Relaxed crystal structures

Ba2Nb5O8 (P4/mmm), relaxed in r2SCAN:
{"group": "P4/mmm", "cell": {"a": 4.138, "c": 12.331}, "sites": [["Ba", "2h", 0.5, 0.5, 0.1693], ["Nb", "1a", 0, 0, 0], ["Nb", "2g", 0, 0, 0.3368], ["Nb", "2e", 0, 0.5, 0.5], ["O", "2f", 0, 0.5, 0], ["O", "2g", 0, 0, 0.16], ["O", "4i", 0, 0.5, 0.3272]]}

Nb4O5 (I-4m2), relaxed in r2SCAN:
{"group": "I-4m2", "cell": {"a": 4.168, "c": 25.499}, "sites": [["Nb", "2a", 0, 0, 0], ["Nb", "4f", 0, 0.5, 0.0843], ["Nb", "4f", 0, 0.5, 0.916], ["Nb", "4e", 0, 0, 0.1636], ["Nb", "2c", 0, 0.5, 0.25], ["O", "4f", 0, 0.5, 0.0008], ["O", "4e", 0, 0, 0.4193], ["O", "4f", 0, 0.5, 0.1666], ["O", "4f", 0, 0.5, 0.8367], ["O", "4e", 0, 0, 0.2478]]}

Ba4Nb4O11 (P4/mmm), relaxed in r2SCAN:
{"group": "P4/mmm", "cell": {"a": 8.219, "c": 4.095}, "sites": [["Ba", "4k", 0.251, 0.251, 0.5], ["Nb", "1a", 0, 0, 0], ["Nb", "2f", 0, 0.5, 0], ["Nb", "1c", 0.5, 0.5, 0], ["O", "4l", 0.2513, 0, 0], ["O", "4n", 0.2498, 0.5, 0], ["O", "2e", 0, 0.5, 0.5], ["O", "1d", 0.5, 0.5, 0.5]]}

Ba4Nb5O11 (P4/mmm), relaxed in r2SCAN:
{"group": "P4/mmm", "cell": {"a": 4.178, "c": 17.358}, "sites": [["Nb", "1a", 0, 0, 0], ["O", "2f", 0, 0.5, 0], ["O", "2g", 0, 0, 0.1137], ["Ba", "2h", 0.5, 0.5, 0.1124], ["Ba", "2g", 0, 0, 0.2736], ["O", "2h", 0.5, 0.5, 0.2588], ["Nb", "2h", 0.5, 0.5, 0.3835], ["O", "4i", 0, 0.5, 0.3779], ["Nb", "2e", 0, 0.5, 0.5], ["O", "1b", 0, 0, 0.5]]}

Ba2Ta2Nb3O9 (P4/mmm), relaxed in r2SCAN:
{"group": "P4/mmm", "cell": {"a": 4.169, "c": 12.229}, "sites": [["Ba", "2h", 0.5, 0.5, 0.1646], ["Nb", "1a", 0, 0, 0], ["Ta", "2g", 0, 0, 0.3361], ["Nb", "2e", 0, 0.5, 0.5], ["O", "2f", 0, 0.5, 0], ["O", "2g", 0, 0, 0.1629], ["O", "4i", 0, 0.5, 0.3253], ["O", "1d", 0.5, 0.5, 0.5]]}

Nb7O11 (P-4m2), relaxed in r2SCAN:
{"group": "P-4m2", "cell": {"a": 4.098, "c": 12.951}, "sites": [["Nb", "2g", 0, 0.5, 0.0017], ["O", "1b", 0.5, 0.5, 0], ["Nb", "2e", 0, 0, 0.1607], ["O", "2g", 0, 0.5, 0.1662], ["O", "2g", 0, 0.5, 0.8418], ["Nb", "2g", 0, 0.5, 0.3361], ["O", "2e", 0, 0, 0.3277], ["O", "2f", 0.5, 0.5, 0.336], ["Nb", "1c", 0.5, 0.5, 0.5], ["O", "2g", 0, 0.5, 0.4966]]}

TaNb3O5 (I-4m2), relaxed in r2SCAN:
{"group": "I-4m2", "cell": {"a": 4.158, "c": 25.584}, "sites": [["Nb", "2a", 0, 0, 0], ["Nb", "4f", 0, 0.5, 0.0839], ["Nb", "4f", 0, 0.5, 0.9164], ["Ta", "4e", 0, 0, 0.1633], ["Nb", "2c", 0, 0.5, 0.25], ["O", "4f", 0, 0.5, 0.0007], ["O", "4e", 0, 0, 0.4195], ["O", "4f", 0, 0.5, 0.1668], ["O", "4f", 0, 0.5, 0.836], ["O", "4e", 0, 0, 0.2466]]}
